Relaxed point defects in Ba3InScO5Cu2Te2 (C2/m)

Each is one defect in a periodic cell, named by the atoms that it adds and removes. Nearby atoms may have rearranged, and its site needn't be the most stable one. Unless it was free, the lattice is the bulk crystal's, which may come from another functional.

Ba in place of one O atom (Ba19Cu12In6O29Sc6Te12, charge -2), loosely relaxed in r2SCAN:
84
Lattice="1.1562 -4.2683 -8.45 -1.1562 -8.5367 8.45 -14.6753 -6.4025 -0.1014" pbc="T T T"
O -1.404 -6.462 -6.567
Sc -1.112 -4.318 -6.538
O -11.558 -8.542 -6.181
O 0.84 -4.297 -6.232
In -11.722 -10.687 -6.131
Te -8.15 -10.704 -5.724
Cu -6.7 -8.546 -5.154
Ba -3.284 -6.469 -4.687
O -1.877 -4.246 -4.637
Ba -14.041 -13.064 -4.445
O -11.621 -10.628 -4.026
Ba -10.109 -8.432 -3.857
Ba -10.197 -12.876 -3.831
Cu -6.879 -10.728 -3.501
Cu -6.863 -6.372 -3.487
Te -5.563 -8.562 -2.862
Te -5.355 -4.282 -2.856
O -1.621 -6.202 -2.494
In -1.713 -4.132 -2.503
O -14.297 -10.307 -2.311
In -2.027 -8.441 -2.293
O -2.125 -10.933 -2.206
Sc -12.347 -10.536 -2.093
O -12.244 -12.769 -2.013
O -11.923 -8.481 -1.966
Sc -12.471 -14.875 -1.821
Sc -12.407 -6.453 -1.846
Te -8.622 -14.964 -1.568
O -14.458 -14.936 -1.625
Te -8.683 -10.685 -1.564
Te -8.687 -6.348 -1.534
Cu -7.195 -12.796 -0.939
Cu -7.242 -8.518 -0.881
Cu -7.154 -4.276 -0.885
Ba -4.003 -10.72 -0.469
Ba -3.953 -6.398 -0.534
Ba 0.022 -6.121 -0.524
Ba -4.012 -2.152 -0.48
O -2.359 -4.222 -0.422
O -2.555 -8.592 -0.168
O -2.288 -12.96 -0.147
O -12.213 -10.567 -0.102
Ba -14.568 -8.462 -0.067
O -11.882 -14.943 0.058
O -12.376 -6.498 0.261
Ba -10.649 -17.123 0.4
Ba -10.617 -12.744 0.365
Ba -0.068 -10.749 0.351
Ba -10.615 -8.527 0.365
Cu -7.439 -14.992 0.736
Cu -7.438 -10.648 0.727
Cu -7.482 -6.376 0.769
Te -6.013 -12.841 1.379
O -14.856 -10.557 1.426
Te -5.992 -8.469 1.393
Te -5.952 -4.301 1.416
O -2.465 -6.419 1.616
Sc -2.169 -4.222 1.656
O -2.537 -10.722 1.817
Sc -2.292 -8.586 1.8
O -0.321 -8.742 1.909
In -12.626 -14.916 2.131
In -12.635 -10.659 2.054
O -12.699 -8.545 2.337
Te -9.221 -14.914 2.698
Ba -14.783 -12.757 2.652
Te -9.165 -10.67 2.755
Cu -7.769 -8.531 3.341
Cu -7.771 -12.818 3.363
Ba -4.574 -10.651 3.6
O -2.051 -4.574 3.647
Ba -4.248 -6.309 3.761
O -2.69 -8.507 3.91
Ba -15.157 -16.838 4.094
O -13.287 -14.837 4.623
Ba -11.532 -12.791 4.607
O -13.466 -10.882 4.621
Cu -7.927 -10.633 5.015
Ba -0.922 -6.332 5.521
Te -6.483 -8.509 5.586
O -3.404 -10.67 5.937
In -2.99 -8.692 6.161
O -15.556 -15.16 6.442
O -13.346 -12.866 6.729

Ba in place of one O atom (Ba19Cu12In6O29Sc6Te12, charge +3, atomic moments summing to 0.7 μB), loosely relaxed in r2SCAN:
84
Lattice="1.1562 -4.2683 -8.45 -1.1562 -8.5367 8.45 -14.6753 -6.4025 -0.1014" pbc="T T T"
O -13.663 -10.535 -6.671
In -11.448 -10.692 -6.558
O -1.302 -6.416 -6.607
Sc -0.96 -4.23 -6.581
Te -7.98 -10.644 -5.709
Cu -6.545 -8.489 -5.142
Ba -3.376 -6.393 -4.8
O -1.752 -8.637 -4.594
O -1.133 -4.283 -4.454
Ba 0.207 -7.073 -4.308
Ba -13.136 -10.777 -4.131
Ba -10.04 -8.472 -3.875
Ba -10.064 -12.897 -3.784
Cu -6.801 -10.674 -3.408
Cu -6.783 -6.372 -3.431
Te -5.35 -8.544 -2.858
Te -5.325 -4.247 -2.865
O -1.984 -6.431 -2.473
O -2.037 -10.687 -2.394
O -12.064 -9.087 -2.405
In -1.906 -8.587 -2.367
In -1.658 -4.286 -2.337
O 0.24 -8.584 -2.104
O -12.099 -12.674 -1.991
Sc -12.479 -14.917 -1.931
O -14.351 -10.744 -1.7
Te -8.641 -14.945 -1.485
Te -8.672 -10.714 -1.522
Te -8.606 -6.377 -1.525
Sc -12.409 -10.741 -1.355
Cu -7.177 -8.585 -0.96
Cu -7.195 -12.821 -0.883
Cu -7.152 -4.237 -0.925
Ba -4.043 -6.404 -0.58
Ba -3.99 -10.712 -0.47
Ba -3.946 -2.117 -0.499
O -2.302 -8.548 -0.268
O -2.365 -4.288 -0.304
O -2.245 -12.815 -0.222
O -12.189 -6.689 -0.098
Ba -0.093 -10.6 -0.009
Ba -0.183 -6.515 0.032
O -12.423 -14.865 0.132
Ba -0.127 -2.082 0.064
Ba -10.638 -16.999 0.372
Ba -10.366 -8.528 0.418
Ba -10.625 -12.848 0.514
O -12.144 -10.475 0.525
Cu -7.402 -14.922 0.793
Cu -7.431 -10.719 0.768
Cu -7.367 -6.382 0.753
Te -5.957 -12.806 1.395
Te -5.993 -8.569 1.353
Te -5.936 -4.25 1.355
O -2.67 -6.429 1.739
Sc -2.385 -4.365 1.728
Sc -2.383 -8.497 1.782
O -2.537 -10.664 1.862
O -0.414 -8.436 2.098
O -0.428 -4.458 2.085
In -12.965 -14.891 2.237
O -12.7 -17.014 2.264
O -12.672 -12.784 2.312
In -13.027 -10.657 2.404
Te -9.186 -14.919 2.747
O -13.108 -8.489 2.672
Te -9.205 -10.679 2.781
Cu -7.744 -12.799 3.336
Cu -7.734 -8.548 3.356
Ba -4.519 -10.673 3.694
Ba -4.61 -6.433 3.662
O -2.842 -8.485 3.896
Ba -0.815 -10.071 4.164
Ba -0.712 -6.411 4.197
O -13.062 -14.915 4.432
O -13.059 -10.718 4.53
Ba -11.303 -12.783 4.639
Cu -7.964 -10.672 5.045
Te -6.516 -8.55 5.633
O -3.061 -10.667 6.021
In -2.985 -8.513 6.123
O -15.53 -14.867 6.228
Sc -13.578 -14.76 6.406
O -13.317 -12.774 6.585

Ba in place of one Te atom (Ba19Cu12In6O30Sc6Te11, charge +2), loosely relaxed in r2SCAN:
84
Lattice="1.1562 -4.2683 -8.45 -1.1562 -8.5367 8.45 -14.6753 -6.4025 -0.1014" pbc="T T T"
O -1.42 -6.409 -6.612
Sc -1.145 -4.265 -6.59
O 0.792 -4.272 -6.385
In -11.853 -10.676 -6.2
O -11.453 -8.558 -6.127
Cu -6.64 -8.49 -4.874
Ba -3.377 -6.401 -4.755
O -1.722 -8.539 -4.552
O -1.705 -4.266 -4.558
Ba 0.475 -6.408 -4.22
O -11.821 -10.683 -4.027
Ba -10.209 -12.812 -3.764
Ba -10.217 -8.546 -3.759
Cu -6.861 -10.666 -3.596
Cu -6.836 -6.375 -3.305
Te -5.379 -4.284 -2.796
Te -5.333 -8.514 -2.721
O -1.968 -10.668 -2.372
In -1.797 -8.535 -2.378
O -1.957 -6.397 -2.426
In -1.767 -4.269 -2.389
O -14.368 -10.7 -2.282
O 0.279 -8.5 -2.156
Sc -12.487 -14.9 -1.985
Sc -12.467 -10.713 -2.002
O -12.152 -12.804 -1.913
O -12.202 -8.561 -1.93
Te -8.726 -14.903 -1.485
Te -8.688 -10.712 -1.525
Te -8.825 -6.389 -1.493
Cu -7.27 -8.634 -0.95
Cu -7.231 -12.813 -0.866
Cu -7.237 -4.139 -0.945
Ba -3.955 -10.668 -0.452
Ba -3.744 -6.39 -0.46
Ba -3.953 -2.154 -0.452
O -2.306 -12.811 -0.243
O -2.208 -8.55 -0.226
O -2.203 -4.25 -0.241
Ba -14.64 -12.808 -0.071
Ba -0.129 -10.629 -0.018
Cu -6.737 -6.388 -0.032
Ba -0.123 -2.173 -0.024
O -12.514 -14.884 0.171
O -12.52 -10.725 0.154
O -12.226 -6.405 0.22
Ba -10.916 -16.901 0.292
Ba -10.904 -8.721 0.272
Ba -10.768 -12.794 0.429
Cu -7.496 -14.93 0.795
Cu -7.495 -10.673 0.777
Te -6.045 -12.803 1.427
Te -6.109 -8.493 1.413
Te -6.121 -4.31 1.43
O -2.58 -10.664 1.836
Sc -2.249 -8.542 1.9
Ba -8.95 -6.43 1.911
O -2.505 -6.405 1.865
Sc -2.255 -4.267 1.894
O -0.336 -8.609 2.182
O -0.342 -4.198 2.176
In -12.957 -14.948 2.328
O -12.732 -12.802 2.328
In -12.961 -10.655 2.309
O -12.59 -8.517 2.301
Te -9.239 -15.002 2.811
Te -9.23 -10.598 2.789
Cu -7.855 -12.804 3.402
Cu -7.744 -8.613 3.562
Ba -4.517 -10.669 3.712
Ba -4.528 -6.408 3.729
O -2.837 -8.54 3.926
Ba -0.641 -10.66 4.262
Ba -0.621 -6.402 4.26
O -13.032 -14.944 4.5
O -13.017 -10.652 4.469
Ba -11.377 -12.785 4.662
Cu -7.988 -10.716 5.101
Te -6.498 -8.543 5.724
O -3.116 -10.68 6.072
In -2.947 -8.539 6.098
O -15.54 -14.943 6.337
Sc -13.61 -14.933 6.522
O -13.372 -12.782 6.532

Ba in place of one Te atom (Ba19Cu12In6O30Sc6Te11, charge +4), loosely relaxed in r2SCAN:
84
Lattice="1.1562 -4.2683 -8.45 -1.1562 -8.5367 8.45 -14.6753 -6.4025 -0.1014" pbc="T T T"
O -1.408 -6.405 -6.671
Sc -1.112 -4.273 -6.609
O 0.785 -4.269 -6.279
In -11.846 -10.66 -6.121
O -11.62 -8.529 -6.103
Te -8.343 -10.662 -5.601
Cu -6.676 -8.5 -5.325
Ba -3.357 -6.403 -4.807
O -1.678 -8.528 -4.588
O -1.721 -4.279 -4.59
Ba 0.49 -6.429 -4.264
Cu -6.465 -10.635 -3.986
O -11.799 -10.658 -3.936
Ba -10.329 -12.848 -3.809
Ba -10.299 -8.472 -3.801
Cu -6.985 -6.343 -3.271
Te -5.442 -8.549 -2.935
Te -5.456 -4.23 -2.916
O -2.005 -6.406 -2.467
O -1.947 -10.671 -2.447
In -1.732 -8.532 -2.417
In -1.76 -4.276 -2.423
O -14.362 -14.901 -2.226
O 0.284 -4.269 -2.133
Sc -12.459 -14.947 -1.958
O -12.104 -12.792 -1.889
Sc -12.503 -10.673 -1.948
O -12.113 -8.548 -1.882
Te -8.833 -15.002 -1.512
Te -8.9 -6.386 -1.372
Cu -6.822 -13.666 -1.044
Ba -7.635 -10.625 -1.01
Cu -6.791 -7.609 -0.991
Cu -7.216 -4.324 -0.956
Ba -3.842 -6.378 -0.554
Ba -3.775 -10.68 -0.529
Ba -3.855 -2.158 -0.538
O -2.24 -12.816 -0.295
O -2.257 -8.532 -0.304
O -2.263 -4.267 -0.307
Ba -14.659 -17.071 -0.101
Ba -0.048 -6.427 -0.003
Ba -0.08 -2.115 -0.005
O -12.489 -14.95 0.178
O -12.376 -10.68 0.166
O -12.502 -6.379 0.203
Ba -10.9 -12.891 0.443
Ba -10.852 -17.049 0.457
Ba -10.95 -8.47 0.457
Cu -7.589 -15.132 0.871
Cu -7.588 -6.345 1.066
Te -6.028 -12.835 1.253
Te -5.988 -8.532 1.284
Te -5.959 -4.308 1.311
O -2.566 -10.673 1.784
Sc -2.265 -8.538 1.822
O -2.556 -6.405 1.767
Sc -2.266 -4.268 1.82
Cu -7.147 -10.696 2.094
O -0.366 -8.539 2.101
O -0.354 -4.269 2.065
In -13.002 -14.939 2.295
O -12.772 -12.814 2.308
In -12.989 -10.68 2.266
O -12.802 -8.534 2.333
Te -9.549 -10.663 2.685
Te -9.314 -14.922 2.821
Cu -7.922 -8.534 3.116
Cu -7.863 -12.793 3.268
Ba -4.395 -6.397 3.641
Ba -4.41 -10.679 3.689
O -2.836 -8.542 3.869
Ba -0.612 -10.646 4.216
Ba -0.581 -6.401 4.22
O -13.056 -10.685 4.447
O -13.06 -14.937 4.468
Ba -11.426 -12.827 4.653
Cu -8.09 -10.664 4.899
Te -6.622 -8.501 5.459
O -3.134 -10.669 6.015
In -2.877 -8.536 6.042
O -15.512 -14.973 6.228
Sc -13.614 -14.926 6.519
O -13.335 -12.804 6.554

Ba in place of one Te atom (Ba19Cu12In6O30Sc6Te11, charge -2), loosely relaxed in r2SCAN:
84
Lattice="1.1562 -4.2683 -8.45 -1.1562 -8.5367 8.45 -14.6753 -6.4025 -0.1014" pbc="T T T"
O -1.36 -6.401 -6.665
Sc -1.114 -4.225 -6.551
O 0.799 -4.279 -6.312
In -11.806 -10.679 -5.997
Te -8.397 -10.58 -5.746
Cu -6.464 -8.749 -5.239
Ba -3.31 -6.347 -4.808
O -1.612 -8.46 -4.58
O -1.793 -4.219 -4.582
Ba 0.556 -6.488 -4.27
Ba -10.506 -8.44 -3.854
Ba -10.21 -12.842 -3.775
Cu -6.875 -6.472 -3.343
Te -5.193 -8.451 -2.953
Te -5.428 -4.252 -2.896
O -14.227 -10.831 -2.606
Ba -7.917 -10.193 -2.358
In -1.764 -8.437 -2.378
O -1.999 -6.346 -2.428
In -1.623 -4.281 -2.416
O -1.739 -2.216 -2.372
O -1.753 -10.505 -2.347
O -14.371 -14.777 -2.175
O -10.377 -10.563 -2.195
O -12.168 -12.824 -2.051
Sc -12.461 -14.916 -1.953
O -12.415 -8.49 -1.985
Sc -12.374 -10.692 -1.882
Te -8.69 -15.035 -1.395
Te -8.588 -6.608 -1.308
Cu -7.205 -4.374 -0.914
Cu -7.331 -12.885 -0.726
Ba -3.946 -6.313 -0.564
Ba -3.838 -2.032 -0.605
Ba -3.883 -10.694 -0.541
O -2.434 -8.471 -0.319
O -2.173 -4.249 -0.292
O -2.223 -12.763 -0.11
Ba -0.012 -6.34 -0.072
Ba -0.103 -10.7 0.027
Ba -0.11 -1.988 0.026
O -12.314 -14.826 0.11
O -12.604 -10.765 0.111
Ba -10.698 -12.751 0.248
Cu -7.832 -8.547 0.231
O -12.54 -6.434 0.198
Ba -10.906 -17.07 0.409
Ba -10.975 -8.617 0.354
Cu -7.709 -10.867 0.775
Cu -7.445 -14.909 0.917
Cu -7.408 -6.182 1.085
Te -5.841 -4.149 1.307
Te -5.952 -12.738 1.419
Te -5.722 -8.399 1.533
O -2.523 -10.604 1.808
Sc -2.255 -8.448 1.772
O -0.316 -8.289 1.781
O -2.655 -6.337 1.758
Sc -2.255 -4.269 1.818
O -12.862 -16.882 2.243
In -12.997 -14.819 2.2
O -0.356 -4.453 2.162
O -12.47 -12.807 2.322
In -12.972 -10.773 2.315
O -12.796 -8.709 2.313
Te -9.271 -15.053 2.827
Te -9.564 -10.878 2.784
Cu -7.626 -9.382 2.909
Cu -7.851 -12.903 3.275
Cu -7.3 -7.053 3.456
Ba -4.408 -10.577 3.79
O -2.486 -8.476 3.783
Ba -4.291 -6.363 3.806
Ba -0.729 -10.549 4.272
Ba -0.657 -6.418 4.32
O -13.239 -14.851 4.462
O -13.006 -10.775 4.502
Ba -11.406 -12.898 4.772
Cu -8.179 -10.837 4.984
Te -7.055 -8.535 5.508
In -3.168 -8.481 6.037
O -1.023 -8.461 6.449
Sc -13.796 -14.91 6.549
O -13.402 -12.813 6.588

Ba in place of one Te atom (Ba19Cu12In6O30Sc6Te11, charge -4), loosely relaxed in r2SCAN:
84
Lattice="1.1562 -4.2683 -8.45 -1.1562 -8.5367 8.45 -14.6753 -6.4025 -0.1014" pbc="T T T"
O -1.384 -6.351 -6.698
Sc -1.114 -4.191 -6.563
O 0.803 -4.276 -6.274
In -11.8 -10.692 -5.928
Te -8.294 -10.554 -5.633
Cu -6.365 -8.825 -5.277
Ba -3.299 -6.307 -4.854
O -1.62 -8.42 -4.611
O -1.79 -4.162 -4.599
Ba -14.079 -12.868 -4.346
Ba -10.46 -8.452 -3.809
Ba -10.117 -12.797 -3.656
Cu -6.888 -6.44 -3.21
Te -5.149 -8.419 -2.983
Te -5.421 -4.239 -3.011
O -14.186 -10.78 -2.612
O -1.931 -6.299 -2.497
In -1.579 -4.234 -2.452
O -1.689 -10.463 -2.398
In -1.737 -8.399 -2.424
O -1.75 -2.184 -2.418
O -14.355 -14.728 -2.175
O -10.354 -10.499 -2.165
Ba -7.854 -10.143 -2.122
O -12.144 -12.817 -2.006
Sc -12.461 -14.923 -1.928
O -12.402 -8.488 -1.937
Sc -12.344 -10.665 -1.835
Te -8.724 -15.179 -1.299
Te -8.625 -6.719 -1.275
Cu -7.184 -4.552 -1.097
Cu -7.617 -12.866 -0.699
Ba -3.817 -10.659 -0.61
Ba -3.834 -6.213 -0.639
O -2.354 -8.416 -0.377
O -2.102 -4.182 -0.316
O -2.16 -12.73 -0.12
Ba -0.094 -10.683 0.015
Ba -0.002 -6.344 -0.007
Ba -0.114 -1.974 0.049
O -12.352 -14.895 0.143
O -12.597 -10.761 0.153
O -12.556 -6.446 0.238
Ba -10.759 -12.831 0.295
Ba -10.933 -8.644 0.445
Ba -10.906 -17.125 0.476
Cu -7.838 -8.621 0.711
Cu -7.997 -11.024 0.806
Cu -7.434 -14.759 1.042
Cu -7.392 -6.133 0.987
Te -5.851 -4.093 1.204
Te -5.845 -12.667 1.32
Te -5.414 -8.264 1.315
Sc -2.277 -8.42 1.73
O -0.325 -8.41 1.746
O -2.476 -6.266 1.739
O -2.521 -10.578 1.771
Sc -2.227 -4.201 1.809
In -13.031 -14.87 2.231
O -0.333 -4.27 2.171
O -12.83 -16.907 2.29
O -12.757 -12.839 2.349
In -12.95 -10.755 2.37
O -12.763 -8.689 2.392
Te -9.244 -15.002 2.902
Te -9.907 -11.01 2.886
Cu -7.738 -9.823 2.885
Cu -7.821 -12.67 3.038
Cu -7.256 -7.504 3.015
Ba -4.457 -10.502 3.734
O -2.47 -8.437 3.747
Ba -4.311 -6.326 3.74
Ba -0.726 -10.516 4.246
Ba -0.656 -6.405 4.279
O -13.278 -14.898 4.492
O -13.037 -10.781 4.554
Ba -11.479 -12.983 4.85
Cu -8.351 -10.935 5.035
Te -7.194 -8.608 5.338
In -3.177 -8.441 5.99
O -1.028 -8.482 6.438
Sc -13.814 -14.94 6.585
O -13.446 -12.831 6.63
Ba -4.987 -10.503 7.787

Ba in place of one Te atom (Ba19Cu12In6O30Sc6Te11, charge +3, atomic moments summing to 0.3 μB), relaxed in r2SCAN:
84
Lattice="1.1562 -4.2683 -8.45 -1.1562 -8.5367 8.45 -14.6753 -6.4025 -0.1014" pbc="T T T"
O -1.42 -6.402 -6.672
Sc -1.108 -4.277 -6.624
O 0.793 -4.274 -6.348
In -11.838 -10.672 -6.152
O -11.612 -8.538 -6.111
Te -8.324 -10.673 -5.64
Cu -6.684 -8.484 -5.336
Ba -3.345 -6.392 -4.799
O -1.701 -8.527 -4.584
O -1.692 -4.275 -4.589
Ba -14.093 -8.538 -4.322
Ba 0.533 -6.4 -4.234
O -11.91 -10.664 -3.983
Cu -6.448 -10.629 -4.014
Ba -10.321 -12.796 -3.758
Ba -10.303 -8.53 -3.769
Cu -6.987 -6.346 -3.295
Te -5.432 -8.534 -2.95
Te -5.452 -4.234 -2.908
O -1.993 -6.405 -2.46
O -1.986 -10.67 -2.449
In -1.74 -8.534 -2.414
In -1.74 -4.275 -2.417
O -14.373 -14.952 -2.225
O -14.377 -10.677 -2.222
Sc -12.467 -14.951 -1.951
O -12.19 -12.815 -1.895
Sc -12.467 -10.675 -1.938
O -12.199 -8.531 -1.897
Te -8.825 -15.007 -1.491
Te -8.898 -6.398 -1.395
Ba -7.646 -10.633 -1.065
Cu -6.803 -13.675 -1.037
Cu -6.779 -7.604 -0.999
Cu -7.229 -4.359 -0.947
Ba -3.817 -10.671 -0.529
Ba -3.828 -6.375 -0.543
Ba -3.848 -2.16 -0.54
O -2.275 -12.811 -0.304
O -2.267 -8.535 -0.301
O -2.245 -4.264 -0.297
Ba -14.668 -17.072 -0.101
Ba -0.003 -6.399 0
Ba -0.035 -2.143 -0.014
O -12.474 -14.945 0.18
O -12.493 -10.682 0.185
O -12.476 -6.393 0.19
Ba -10.888 -12.839 0.41
Ba -10.925 -8.531 0.416
Ba -10.849 -17.053 0.45
Cu -7.593 -15.116 0.888
Cu -7.58 -6.3 1.014
Te -6.026 -12.837 1.272
Te -6.001 -8.523 1.289
Te -5.946 -4.286 1.313
O -2.564 -10.672 1.775
Sc -2.248 -8.54 1.822
O -2.544 -6.403 1.775
Sc -2.263 -4.258 1.838
Cu -7.175 -10.697 2.066
O -0.348 -8.546 2.098
O -0.362 -4.258 2.123
In -12.976 -14.942 2.297
O -12.772 -12.81 2.319
In -12.989 -10.672 2.299
O -12.772 -8.535 2.337
Te -9.557 -10.661 2.744
Te -9.344 -14.92 2.816
Cu -7.921 -8.551 3.144
Cu -7.867 -12.796 3.275
Ba -4.397 -6.399 3.637
Ba -4.4 -10.68 3.681
O -2.834 -8.54 3.866
Ba -0.58 -6.406 4.219
O -13.056 -14.946 4.47
O -13.043 -10.679 4.469
Ba -11.427 -12.829 4.665
Cu -8.078 -10.656 4.927
Te -6.599 -8.501 5.464
O -3.122 -10.669 6.012
In -2.887 -8.532 6.042
O -15.525 -14.921 6.236
Sc -13.621 -14.928 6.516
O -13.321 -12.806 6.558

Ba in place of one Te atom (Ba19Cu12In6O30Sc6Te11, charge +1, atomic moments summing to 0.5 μB), loosely relaxed in r2SCAN:
84
Lattice="1.1562 -4.2683 -8.45 -1.1562 -8.5367 8.45 -14.6753 -6.4025 -0.1014" pbc="T T T"
O -1.354 -6.409 -6.596
Sc -1.069 -4.266 -6.574
O 0.86 -4.26 -6.358
In -11.717 -10.675 -6.174
Cu -6.585 -8.492 -4.857
Ba -3.333 -6.392 -4.752
O -1.666 -4.259 -4.552
O -1.747 -8.546 -4.545
Ba 0.559 -6.384 -4.245
Ba 0.575 -2.157 -4.23
O -11.952 -10.684 -3.972
Ba -10.236 -12.784 -3.82
Ba -10.246 -8.577 -3.825
Cu -6.793 -10.672 -3.555
Cu -6.828 -6.381 -3.294
Te -5.382 -4.275 -2.808
Te -5.307 -8.511 -2.706
O -1.97 -10.666 -2.378
In -1.78 -8.529 -2.373
O -1.965 -6.386 -2.418
In -1.756 -4.258 -2.376
O -14.384 -10.705 -2.192
O 0.294 -8.478 -2.171
Sc -12.472 -14.901 -1.985
Sc -12.473 -10.71 -1.966
O -12.126 -12.805 -1.91
O -12.185 -8.561 -1.929
Te -8.754 -14.907 -1.492
Te -8.71 -10.704 -1.526
Te -8.853 -6.412 -1.487
Cu -7.274 -8.64 -0.951
Cu -7.287 -4.171 -0.973
Cu -7.239 -12.806 -0.869
Ba -3.762 -6.383 -0.471
Ba -3.904 -10.67 -0.44
Ba -3.919 -2.152 -0.428
O -2.254 -12.812 -0.232
O -2.199 -8.532 -0.225
O -2.221 -4.256 -0.227
Ba -14.64 -12.807 -0.099
Ba -0.086 -10.679 0.016
Cu -6.737 -6.403 -0.046
Ba -0.079 -2.124 0.01
O -12.44 -6.402 0.1
O -12.502 -14.886 0.16
O -12.479 -10.728 0.174
Ba -10.973 -16.958 0.339
Ba -10.959 -8.654 0.332
Ba -10.741 -12.803 0.432
Cu -7.508 -14.926 0.783
Cu -7.502 -10.671 0.769
Te -6.039 -12.8 1.425
Te -6.071 -8.532 1.397
Te -6.102 -4.278 1.4
O -2.517 -10.661 1.843
Sc -2.267 -8.512 1.903
Ba -8.866 -6.415 1.933
O -2.605 -6.401 1.859
Sc -2.266 -4.29 1.904
O -0.364 -8.424 2.208
O -0.363 -4.386 2.195
O -12.838 -17.013 2.287
In -12.977 -14.899 2.315
O -12.622 -12.804 2.333
In -12.98 -10.707 2.315
O -12.833 -8.596 2.274
Te -9.217 -15.034 2.826
Te -9.213 -10.569 2.803
Cu -7.842 -12.813 3.391
Cu -7.691 -8.6 3.573
Ba -4.498 -10.68 3.702
Ba -4.564 -6.404 3.724
O -2.904 -8.532 3.908
Ba -0.664 -6.398 4.276
O -12.989 -14.937 4.485
O -12.985 -10.66 4.48
Ba -11.338 -12.787 4.658
Cu -7.994 -10.712 5.106
Te -6.479 -8.555 5.756
O -3.17 -10.683 6.069
In -2.964 -8.545 6.08
O -0.886 -8.554 6.314
Sc -13.642 -14.94 6.472
O -13.364 -12.781 6.524

Ba in place of one Te atom (Ba19Cu12In6O30Sc6Te11, charge -3, atomic moments summing to 0.6 μB), loosely relaxed in r2SCAN:
84
Lattice="1.1562 -4.2683 -8.45 -1.1562 -8.5367 8.45 -14.6753 -6.4025 -0.1014" pbc="T T T"
O -1.352 -6.393 -6.66
Sc -1.119 -4.217 -6.542
O 0.797 -4.269 -6.283
In -11.802 -10.683 -5.98
Te -8.386 -10.573 -5.72
Cu -6.457 -8.762 -5.235
Ba -3.312 -6.336 -4.81
O -1.613 -8.449 -4.58
O -1.792 -4.207 -4.572
Ba 0.57 -6.489 -4.265
Ba -10.488 -8.435 -3.843
Ba -10.172 -12.829 -3.741
Cu -6.867 -6.468 -3.34
Te -5.173 -8.448 -2.95
Te -5.431 -4.242 -2.907
O -14.217 -10.834 -2.602
In -1.757 -8.428 -2.381
O -1.991 -6.338 -2.43
In -1.613 -4.275 -2.413
O -1.729 -2.215 -2.368
O -1.717 -10.493 -2.345
Ba -7.914 -10.177 -2.282
O -14.363 -14.756 -2.182
O -10.385 -10.539 -2.217
Sc -12.456 -14.919 -1.952
O -12.152 -12.826 -2.045
O -12.42 -8.493 -1.976
Sc -12.365 -10.69 -1.869
Te -8.697 -15.078 -1.389
Te -8.592 -6.627 -1.328
Cu -7.216 -4.406 -0.931
Cu -7.433 -12.833 -0.716
Ba -3.869 -10.691 -0.553
Ba -3.927 -6.29 -0.564
Ba -3.833 -2.016 -0.61
O -2.423 -8.46 -0.325
O -2.16 -4.238 -0.288
O -2.187 -12.757 -0.097
Ba -0.005 -6.342 -0.056
Ba -0.099 -10.701 0.029
Ba -0.112 -1.98 0.038
O -12.334 -14.849 0.113
O -12.596 -10.77 0.124
O -12.547 -6.434 0.204
Ba -10.71 -12.786 0.259
Cu -7.865 -8.565 0.348
Ba -10.905 -17.075 0.4
Ba -10.964 -8.626 0.374
Cu -7.901 -10.926 0.739
Cu -7.411 -14.864 0.902
Cu -7.415 -6.177 1.051
Te -5.848 -4.146 1.294
Te -5.896 -12.725 1.4
Te -5.638 -8.36 1.498
O -2.53 -10.598 1.808
Sc -2.268 -8.444 1.772
O -0.322 -8.319 1.768
O -2.615 -6.321 1.761
Sc -2.245 -4.256 1.823
O -12.847 -16.891 2.248
In -13.009 -14.836 2.205
O -0.346 -4.428 2.17
O -12.526 -12.822 2.337
In -12.958 -10.77 2.329
O -12.798 -8.704 2.332
Te -9.24 -15.043 2.821
Te -9.643 -10.911 2.816
Cu -7.638 -9.442 2.765
Cu -7.813 -12.853 3.22
Cu -7.292 -7.13 3.366
Ba -4.427 -10.562 3.797
O -2.469 -8.471 3.784
Ba -4.284 -6.357 3.809
Ba -0.73 -10.547 4.276
Ba -0.657 -6.419 4.317
O -13.254 -14.866 4.464
O -12.998 -10.779 4.513
Ba -11.411 -12.932 4.791
Cu -8.197 -10.829 4.952
Te -7.104 -8.545 5.459
In -3.175 -8.472 6.038
O -1.023 -8.469 6.45
Sc -13.799 -14.919 6.553
O -13.417 -12.819 6.585
